Relaxed crystal structures

Sr2Fe3O8 (P-1), relaxed in r2SCAN:
{"group": "P-1", "cell": {"a": 5.234, "b": 6.07, "c": 6.208, "alpha": 66.81, "beta": 65.86, "gamma": 85.89}, "sites": [["Sr", "2i", 0.2012, 0.7198, 0.5461], ["Fe", "1a", 0, 0, 0], ["Fe", "2i", 0.4596, 0.7326, 0.9587], ["O", "2i", 0.0725, 0.7009, 0.1827], ["O", "2i", 0.1934, 0.1227, 0.1841], ["O", "2i", 0.3437, 0.9917, 0.7523], ["O", "2i", 0.4979, 0.5169, 0.7818]]}

Mg2Ru3O8 (C2/m), relaxed in r2SCAN:
{"group": "C2/m", "cell": {"a": 10.62, "b": 5.784, "c": 4.934, "beta": 108.83}, "sites": [["Mg", "4i", 0.2726, 0, 0.8494], ["Ru", "2a", 0, 0, 0], ["Ru", "4h", 0, 0.2654, 0.5], ["O", "4i", 0.1111, 0, 0.4255], ["O", "4i", 0.3871, 0, 0.5905], ["O", "8j", 0.1187, 0.2342, 0.9034]]}
